Relaxed surfaces of Ti3Mo17FeNiS39 (P1)

Miller indices refer to the conventional cell with roughly a = 16.1 Å, b = 12.8 Å, c = 8.0 Å, alpha = 127.1°, beta = 78.4°, gamma = 120.0°. A slab's termination, or an adsorbate's site, needn't be the most stable one. Unless it was free, the lattice is the bulk crystal's, which may come from another functional.

A (001) slab (2 Fe, 34 Mo, 2 Ni, 78 S and 6 Ti atoms, net moment 4.5 μB), relaxed in RPBE with the first 60 atoms held:
122
Lattice="12.9712 0 0 4.8609 13.9802 0 0 0 26.2697" pbc="T T F"
Mo 8.069 2.802 10.197
Mo 3.226 5.628 10.209
Mo 6.498 5.592 10.207
Mo 8.137 13.948 10.249
Mo 11.311 13.938 10.208
Mo 1.67 2.835 10.29
Ti 11.322 2.883 10.344
Mo 9.726 5.629 10.267
Mo 12.989 5.661 10.269
Mo 4.858 8.393 10.304
Mo 8.111 8.383 10.29
Mo 11.355 8.399 10.319
Mo 14.593 8.49 10.295
Mo 6.508 11.136 10.335
Mo 9.723 11.163 10.302
Ti 14.512 13.919 10.315
Mo 16.264 11.134 10.432
Mo 12.903 11.157 10.403
Ti 4.948 13.896 10.393
S 6.455 1.858 11.718
S 4.86 4.65 11.718
S 3.306 1.872 11.763
S 9.665 1.879 11.809
S 8.088 4.646 11.771
S 1.651 4.715 11.799
S 11.357 4.759 11.846
S 6.488 7.408 11.813
S 3.211 7.46 11.813
S 9.716 7.452 11.848
S 13.016 7.501 11.845
S 9.741 13.055 11.813
S 4.925 10.195 11.939
S 8.131 10.217 11.869
S 11.284 10.218 11.931
S 14.573 10.27 11.907
S 6.58 13.014 11.881
S 12.875 13.055 11.86
S 16.2 13.055 11.885
S 13.038 1.894 11.969
Ni 13.092 1.949 14.301
Fe 9.909 10.229 15.463
S 1.783 0.993 15.557
S 11.437 1.002 15.601
S 3.423 3.861 15.626
S 13.109 3.895 15.555
S 8.279 12.092 15.648
S 4.985 12.157 15.641
S 5.047 1.006 15.713
S 6.641 3.884 15.691
S 9.84 3.856 15.659
S 5.024 6.666 15.687
S 8.276 6.744 15.691
S 14.735 6.674 15.67
S 11.461 6.754 15.67
S 3.385 9.415 15.7
S 6.652 9.408 15.734
S 11.435 12.066 15.697
S 14.731 12.166 15.718
S 13.096 9.426 15.751
S 8.219 0.993 15.853
Ni 4.836 2.783 7.634
S 3.164 1.818 8.637
S 6.527 1.802 8.586
S 4.853 4.736 8.592
Fe 14.614 11.034 8.552
S 8.14 4.683 8.669
S 11.361 4.71 8.738
S 14.561 4.677 8.7
S 6.484 7.496 8.715
S 9.743 7.489 8.733
S 3.21 7.576 8.714
S 12.994 7.567 8.735
S 8.105 10.238 8.745
S 12.997 12.913 8.689
S 16.145 12.884 8.735
S 9.703 12.983 8.685
S 9.761 1.83 8.756
S 4.844 10.248 8.797
S 11.371 10.23 8.78
S 6.48 12.989 8.763
S 12.94 1.817 8.895
Mo 4.861 2.794 10.2
Mo 13.108 1.967 17.111
Mo 3.347 1.977 17.152
Mo 9.915 2.008 17.224
Mo 1.778 4.768 17.161
Mo 5.011 4.808 17.219
Mo 8.266 4.84 17.221
Mo 11.473 4.802 17.164
Mo 3.391 7.561 17.243
Mo 6.59 13.116 17.162
Mo 16.39 13.121 17.201
Ti 6.621 2.042 17.301
Mo 6.637 7.577 17.271
Mo 13.109 7.569 17.258
Mo 9.874 7.666 17.251
Mo 5.005 10.339 17.256
Mo 14.761 10.314 17.286
Ti 9.796 13.099 17.272
Ti 13.193 13.097 17.345
Mo 8.182 10.331 17.354
Mo 11.548 10.31 17.387
S 1.73 1.035 18.676
S 11.544 1.048 18.717
S 3.371 3.822 18.727
S 13.108 3.825 18.675
S 4.947 1.053 18.768
S 8.31 1.074 18.836
S 6.642 3.936 18.799
S 9.895 3.879 18.756
S 4.998 6.63 18.804
S 11.462 6.634 18.772
S 14.74 6.585 18.772
S 8.296 6.679 18.803
S 3.408 9.396 18.825
S 5.021 12.23 18.771
S 8.153 12.228 18.815
S 11.478 12.236 18.843
S 14.831 12.197 18.834
S 6.572 9.396 18.882
S 9.852 9.448 18.866
S 13.178 9.374 18.898

A (001) slab (2 Fe, 34 Mo, 2 Ni, 78 S and 6 Ti atoms, net moment 5.7 μB), relaxed in RPBE with the first 63 atoms held:
122
Lattice="12.9712 0 0 4.8609 13.9802 0 0 0 26.2697" pbc="T T F"
Ni 4.836 2.783 6.384
S 6.527 1.802 7.336
S 4.853 4.736 7.342
Fe 14.614 11.034 7.302
S 3.164 1.818 7.387
S 8.14 4.683 7.419
S 12.997 12.913 7.439
S 9.703 12.983 7.435
S 9.761 1.83 7.506
S 11.361 4.71 7.488
S 14.561 4.677 7.45
S 6.484 7.496 7.465
S 9.743 7.489 7.483
S 3.21 7.576 7.464
S 12.994 7.567 7.485
S 4.844 10.248 7.547
S 8.105 10.238 7.495
S 11.371 10.23 7.53
S 16.145 12.884 7.485
S 6.48 12.989 7.513
S 12.94 1.817 7.645
Mo 8.069 2.802 8.947
Mo 1.67 2.835 9.04
Mo 4.861 2.794 8.95
Mo 3.226 5.628 8.959
Mo 6.498 5.592 8.957
Mo 9.726 5.629 9.017
Mo 12.989 5.661 9.019
Mo 8.111 8.383 9.04
Mo 14.593 8.49 9.045
Mo 8.137 13.948 8.999
Mo 11.311 13.938 8.958
Ti 11.322 2.883 9.094
Mo 4.858 8.393 9.054
Mo 11.355 8.399 9.069
Mo 6.508 11.136 9.085
Mo 9.723 11.163 9.052
Ti 4.948 13.896 9.143
Ti 14.512 13.919 9.065
Mo 16.264 11.134 9.182
Mo 12.903 11.157 9.153
S 3.306 1.872 10.513
S 6.455 1.858 10.468
S 4.86 4.65 10.468
S 8.088 4.646 10.521
S 1.651 4.715 10.549
S 9.665 1.879 10.559
S 11.357 4.759 10.596
S 6.488 7.408 10.563
S 3.211 7.46 10.563
S 9.716 7.452 10.598
S 13.016 7.501 10.595
S 8.131 10.217 10.619
S 6.58 13.014 10.631
S 9.741 13.055 10.563
S 12.875 13.055 10.61
S 16.2 13.055 10.635
S 13.038 1.894 10.719
S 4.925 10.195 10.689
S 11.284 10.218 10.681
S 14.573 10.27 10.657
Ni 13.092 1.949 13.051
Fe 9.909 10.229 14.213
S 1.783 0.979 14.307
S 11.455 0.988 14.308
S 13.109 3.896 14.311
S 5.017 0.988 14.435
S 8.232 1.002 14.418
S 3.413 3.859 14.391
S 6.632 3.921 14.411
S 9.841 3.896 14.365
S 11.46 6.763 14.446
S 11.421 12.043 14.427
S 4.998 12.134 14.4
S 8.269 12.076 14.412
S 14.754 12.137 14.433
S 5.015 6.677 14.467
S 14.731 6.672 14.457
S 8.275 6.769 14.459
S 3.39 9.398 14.478
S 6.647 9.401 14.509
S 13.093 9.411 14.521
Mo 13.102 1.961 15.848
Mo 3.341 1.966 15.899
Ti 6.633 2.034 15.946
Mo 9.903 2.008 15.881
Mo 1.772 4.76 15.931
Mo 11.468 4.799 15.91
Mo 6.587 13.11 15.922
Mo 16.386 13.115 15.927
Mo 5.008 4.805 15.974
Mo 8.264 4.84 15.952
Mo 3.386 7.555 16.029
Mo 6.634 7.575 16.049
Mo 13.105 7.565 16.039
Mo 9.873 7.667 16.025
Mo 5.002 10.333 16.03
Mo 14.759 10.312 16.041
Ti 9.793 13.093 16.016
Ti 13.191 13.114 15.988
Mo 8.181 10.324 16.124
Mo 11.541 10.306 16.141
S 1.719 1.033 17.427
S 11.505 1.052 17.42
S 13.092 3.807 17.427
S 4.972 1.059 17.48
S 8.298 1.067 17.467
S 3.373 3.806 17.485
S 9.881 3.845 17.466
S 6.65 3.894 17.511
S 11.453 6.616 17.542
S 5.003 12.24 17.526
S 14.798 12.224 17.542
S 4.999 6.613 17.58
S 14.733 6.572 17.553
S 8.296 6.657 17.566
S 3.398 9.402 17.6
S 9.855 9.451 17.638
S 8.157 12.231 17.575
S 11.5 12.256 17.557
S 6.572 9.395 17.659
S 13.174 9.385 17.663

A (001) slab with H added as an adsorbate (2 Fe, 1 H, 34 Mo, 2 Ni, 78 S and 6 Ti atoms, net moment 4.3 μB), relaxed in RPBE with the first 81 atoms held:
123
Lattice="12.9712 0 0 4.8609 13.9802 0 0 0 26.2697" pbc="T T F"
S 6.572 9.396 6.137
S 13.178 9.374 6.122
S 8.31 1.074 6.184
S 6.642 3.936 6.221
S 4.998 6.63 6.216
S 11.462 6.634 6.247
S 14.74 6.585 6.248
S 8.296 6.679 6.217
S 3.408 9.396 6.195
S 9.852 9.448 6.154
S 5.021 12.23 6.249
S 8.153 12.228 6.205
S 11.478 12.236 6.177
S 14.831 12.197 6.185
S 1.73 1.035 6.343
S 11.544 1.048 6.303
S 4.947 1.053 6.252
S 3.371 3.822 6.293
S 13.108 3.825 6.345
S 9.895 3.879 6.264
Mo 11.548 10.31 7.633
Ti 6.621 2.042 7.719
Mo 6.637 7.577 7.748
Mo 8.182 10.331 7.666
Mo 14.761 10.314 7.734
Ti 9.796 13.099 7.748
Ti 13.193 13.097 7.674
Mo 9.915 2.008 7.796
Mo 5.011 4.808 7.801
Mo 8.266 4.84 7.799
Mo 3.391 7.561 7.776
Mo 13.109 7.569 7.761
Mo 9.874 7.666 7.769
Mo 5.005 10.339 7.764
Mo 16.39 13.121 7.819
Mo 3.347 1.977 7.868
Mo 13.108 1.967 7.909
Mo 1.778 4.768 7.859
Mo 11.473 4.802 7.856
Mo 6.59 13.116 7.858
S 8.219 0.993 9.166
S 5.047 1.006 9.306
S 6.641 3.884 9.328
S 5.024 6.666 9.332
S 8.276 6.744 9.328
S 14.735 6.674 9.35
S 11.461 6.754 9.349
S 3.385 9.415 9.319
S 6.652 9.408 9.286
S 13.096 9.426 9.269
S 11.435 12.066 9.323
S 14.731 12.166 9.302
S 11.437 1.002 9.419
S 3.423 3.861 9.393
S 9.84 3.856 9.361
S 8.279 12.092 9.372
S 4.985 12.157 9.379
S 1.783 0.993 9.463
S 13.109 3.895 9.464
Fe 9.909 10.229 9.556
Ni 13.092 1.949 10.719
S 13.038 1.894 13.051
S 4.925 10.195 13.08
S 11.284 10.218 13.089
S 14.573 10.27 13.113
S 6.58 13.014 13.138
S 16.2 13.055 13.135
S 9.665 1.879 13.211
S 8.088 4.646 13.249
S 1.651 4.715 13.221
S 11.357 4.759 13.174
S 6.488 7.408 13.206
S 3.211 7.46 13.207
S 9.716 7.452 13.172
S 13.016 7.501 13.175
S 8.131 10.217 13.151
S 9.741 13.055 13.206
S 12.875 13.055 13.16
S 3.306 1.872 13.256
S 6.455 1.858 13.302
S 4.86 4.65 13.302
Mo 12.877 11.179 14.607
Mo 16.304 11.164 14.583
Ti 4.959 13.901 14.626
Mo 1.665 2.837 14.719
Ti 11.329 2.881 14.674
Mo 4.857 8.387 14.723
Mo 8.112 8.385 14.733
Mo 11.356 8.396 14.708
Mo 6.503 11.137 14.689
Mo 9.72 11.163 14.723
Ti 14.517 13.914 14.721
Mo 4.86 2.793 14.82
Mo 8.073 2.801 14.816
Mo 3.223 5.622 14.807
Mo 6.501 5.592 14.812
Mo 9.722 5.628 14.755
Mo 12.988 5.653 14.75
Mo 14.587 8.472 14.754
Mo 8.14 13.946 14.767
Mo 11.31 13.94 14.81
S 12.947 1.822 16.127
S 11.357 10.235 16.241
S 4.859 10.25 16.229
S 9.761 1.828 16.265
S 11.357 4.699 16.282
S 14.561 4.669 16.32
S 3.228 7.53 16.31
S 6.487 7.493 16.308
S 9.741 7.487 16.291
S 12.971 7.517 16.291
H 14.539 9.607 16.298
S 8.102 10.24 16.278
S 12.97 12.929 16.349
S 16.19 12.922 16.305
S 6.486 12.994 16.258
S 9.7 12.987 16.334
S 3.161 1.819 16.38
S 6.523 1.81 16.429
S 4.854 4.73 16.428
S 8.139 4.679 16.352
Fe 14.619 11.238 16.443
Ni 4.831 2.781 17.381

A (001) slab with H added as an adsorbate (2 Fe, 1 H, 34 Mo, 2 Ni, 78 S and 6 Ti atoms, net moment 5.5 μB), relaxed in RPBE with the first 63 atoms held:
123
Lattice="12.9712 0 0 4.8609 13.9802 0 0 0 26.2697" pbc="T T F"
Ni 4.836 2.783 6.384
S 6.527 1.802 7.336
S 4.853 4.736 7.342
Fe 14.614 11.034 7.302
S 3.164 1.818 7.387
S 8.14 4.683 7.419
S 12.997 12.913 7.439
S 9.703 12.983 7.435
S 9.761 1.83 7.506
S 11.361 4.71 7.488
S 14.561 4.677 7.45
S 6.484 7.496 7.465
S 9.743 7.489 7.483
S 3.21 7.576 7.464
S 12.994 7.567 7.485
S 4.844 10.248 7.547
S 8.105 10.238 7.495
S 11.371 10.23 7.53
S 16.145 12.884 7.485
S 6.48 12.989 7.513
S 12.94 1.817 7.645
Mo 8.069 2.802 8.947
Mo 1.67 2.835 9.04
Mo 4.861 2.794 8.95
Mo 3.226 5.628 8.959
Mo 6.498 5.592 8.957
Mo 9.726 5.629 9.017
Mo 12.989 5.661 9.019
Mo 8.111 8.383 9.04
Mo 14.593 8.49 9.045
Mo 8.137 13.948 8.999
Mo 11.311 13.938 8.958
Ti 11.322 2.883 9.094
Mo 4.858 8.393 9.054
Mo 11.355 8.399 9.069
Mo 6.508 11.136 9.085
Mo 9.723 11.163 9.052
Ti 4.948 13.896 9.143
Ti 14.512 13.919 9.065
Mo 16.264 11.134 9.182
Mo 12.903 11.157 9.153
S 3.306 1.872 10.513
S 6.455 1.858 10.468
S 4.86 4.65 10.468
S 8.088 4.646 10.521
S 1.651 4.715 10.549
S 9.665 1.879 10.559
S 11.357 4.759 10.596
S 6.488 7.408 10.563
S 3.211 7.46 10.563
S 9.716 7.452 10.598
S 13.016 7.501 10.595
S 8.131 10.217 10.619
S 6.58 13.014 10.631
S 9.741 13.055 10.563
S 12.875 13.055 10.61
S 16.2 13.055 10.635
S 13.038 1.894 10.719
S 4.925 10.195 10.689
S 11.284 10.218 10.681
S 14.573 10.27 10.657
Ni 13.092 1.949 13.051
Fe 9.909 10.229 14.213
S 1.788 1.004 14.306
S 11.458 1.009 14.305
S 13.112 3.91 14.308
S 5.001 1.017 14.42
S 3.408 3.89 14.385
S 9.85 3.918 14.361
S 6.62 3.955 14.394
S 14.734 6.693 14.449
S 11.463 6.78 14.436
S 8.269 12.098 14.405
S 11.427 12.065 14.422
S 14.763 12.138 14.421
S 4.994 12.16 14.402
S 8.2 1.003 14.542
S 5.012 6.7 14.459
S 8.271 6.781 14.451
S 3.389 9.419 14.473
S 6.645 9.423 14.506
S 13.097 9.427 14.516
Mo 13.109 1.979 15.849
Mo 3.342 2.001 15.897
Ti 6.544 2.121 15.938
Mo 9.948 2.05 15.895
Mo 1.771 4.786 15.926
Mo 11.474 4.825 15.908
Mo 8.269 4.854 15.947
Mo 6.593 13.132 15.919
Mo 16.381 13.144 15.93
Mo 4.998 4.83 15.972
Mo 3.388 7.578 16.025
Mo 6.631 7.593 16.042
Mo 13.107 7.581 16.03
Mo 9.871 7.684 16.013
Mo 14.759 10.325 16.042
Mo 5 10.354 16.028
Ti 13.203 13.012 15.99
Ti 9.794 13.114 16.002
Mo 8.186 10.346 16.117
Mo 11.546 10.323 16.137
S 1.729 1.057 17.424
S 8.281 1.078 17.365
S 11.53 1.074 17.433
S 13.098 3.833 17.424
S 4.957 1.083 17.483
S 3.367 3.838 17.484
S 6.637 3.929 17.523
S 9.894 3.886 17.47
S 11.455 6.643 17.534
S 14.733 6.595 17.548
S 5.006 12.261 17.521
S 4.997 6.638 17.577
S 8.294 6.675 17.555
S 3.4 9.419 17.599
S 9.857 9.464 17.628
S 14.807 12.225 17.561
S 8.164 12.253 17.568
S 11.493 12.258 17.567
S 6.574 9.415 17.651
S 13.173 9.392 17.66
H 8.441 1.178 18.716

A (001) slab with OH added as an adsorbate (2 Fe, 1 H, 34 Mo, 2 Ni, 1 O, 78 S and 6 Ti atoms, net moment 6.1 μB), relaxed in RPBE with the first 81 atoms held:
124
Lattice="12.9712 0 0 4.8609 13.9802 0 0 0 26.2697" pbc="T T F"
S 6.572 9.396 6.137
S 13.178 9.374 6.122
S 8.31 1.074 6.184
S 6.642 3.936 6.221
S 4.998 6.63 6.216
S 11.462 6.634 6.247
S 14.74 6.585 6.248
S 8.296 6.679 6.217
S 3.408 9.396 6.195
S 9.852 9.448 6.154
S 5.021 12.23 6.249
S 8.153 12.228 6.205
S 11.478 12.236 6.177
S 14.831 12.197 6.185
S 1.73 1.035 6.343
S 11.544 1.048 6.303
S 4.947 1.053 6.252
S 3.371 3.822 6.293
S 13.108 3.825 6.345
S 9.895 3.879 6.264
Mo 11.548 10.31 7.633
Ti 6.621 2.042 7.719
Mo 6.637 7.577 7.748
Mo 8.182 10.331 7.666
Mo 14.761 10.314 7.734
Ti 9.796 13.099 7.748
Ti 13.193 13.097 7.674
Mo 9.915 2.008 7.796
Mo 5.011 4.808 7.801
Mo 8.266 4.84 7.799
Mo 3.391 7.561 7.776
Mo 13.109 7.569 7.761
Mo 9.874 7.666 7.769
Mo 5.005 10.339 7.764
Mo 16.39 13.121 7.819
Mo 3.347 1.977 7.868
Mo 13.108 1.967 7.909
Mo 1.778 4.768 7.859
Mo 11.473 4.802 7.856
Mo 6.59 13.116 7.858
S 8.219 0.993 9.166
S 5.047 1.006 9.306
S 6.641 3.884 9.328
S 5.024 6.666 9.332
S 8.276 6.744 9.328
S 14.735 6.674 9.35
S 11.461 6.754 9.349
S 3.385 9.415 9.319
S 6.652 9.408 9.286
S 13.096 9.426 9.269
S 11.435 12.066 9.323
S 14.731 12.166 9.302
S 11.437 1.002 9.419
S 3.423 3.861 9.393
S 9.84 3.856 9.361
S 8.279 12.092 9.372
S 4.985 12.157 9.379
S 1.783 0.993 9.463
S 13.109 3.895 9.464
Fe 9.909 10.229 9.556
Ni 13.092 1.949 10.719
S 13.038 1.894 13.051
S 4.925 10.195 13.08
S 11.284 10.218 13.089
S 14.573 10.27 13.113
S 6.58 13.014 13.138
S 16.2 13.055 13.135
S 9.665 1.879 13.211
S 8.088 4.646 13.249
S 1.651 4.715 13.221
S 11.357 4.759 13.174
S 6.488 7.408 13.206
S 3.211 7.46 13.207
S 9.716 7.452 13.172
S 13.016 7.501 13.175
S 8.131 10.217 13.151
S 9.741 13.055 13.206
S 12.875 13.055 13.16
S 3.306 1.872 13.256
S 6.455 1.858 13.302
S 4.86 4.65 13.302
Mo 16.263 11.122 14.6
Mo 12.908 11.154 14.627
Ti 4.951 13.896 14.626
Mo 1.668 2.842 14.721
Ti 11.326 2.882 14.676
Mo 4.856 8.393 14.72
Mo 8.112 8.384 14.733
Mo 11.356 8.403 14.704
Mo 14.597 8.483 14.717
Mo 6.508 11.135 14.685
Mo 9.721 11.163 14.72
Ti 14.517 13.924 14.705
Mo 4.86 2.794 14.819
Mo 8.069 2.807 14.817
Mo 3.222 5.626 14.809
Mo 6.5 5.593 14.813
Mo 9.725 5.631 14.756
Mo 12.989 5.659 14.754
Mo 8.142 13.943 14.768
Mo 11.305 13.939 14.807
S 12.946 1.822 16.122
S 11.367 10.236 16.243
S 4.85 10.251 16.226
S 9.761 1.832 16.263
S 11.36 4.708 16.284
S 14.56 4.676 16.32
S 6.483 7.496 16.308
S 9.744 7.491 16.29
S 3.208 7.568 16.3
S 12.998 7.565 16.278
S 8.103 10.238 16.278
S 12.976 12.93 16.319
S 16.184 12.916 16.263
S 6.486 12.988 16.257
S 9.703 12.982 16.336
S 3.161 1.817 16.378
S 6.525 1.806 16.427
S 4.852 4.736 16.427
S 8.14 4.683 16.352
Fe 14.624 11.187 16.702
Ni 4.832 2.783 17.388
O 14.674 10.286 18.272
H 14.044 9.571 18.459
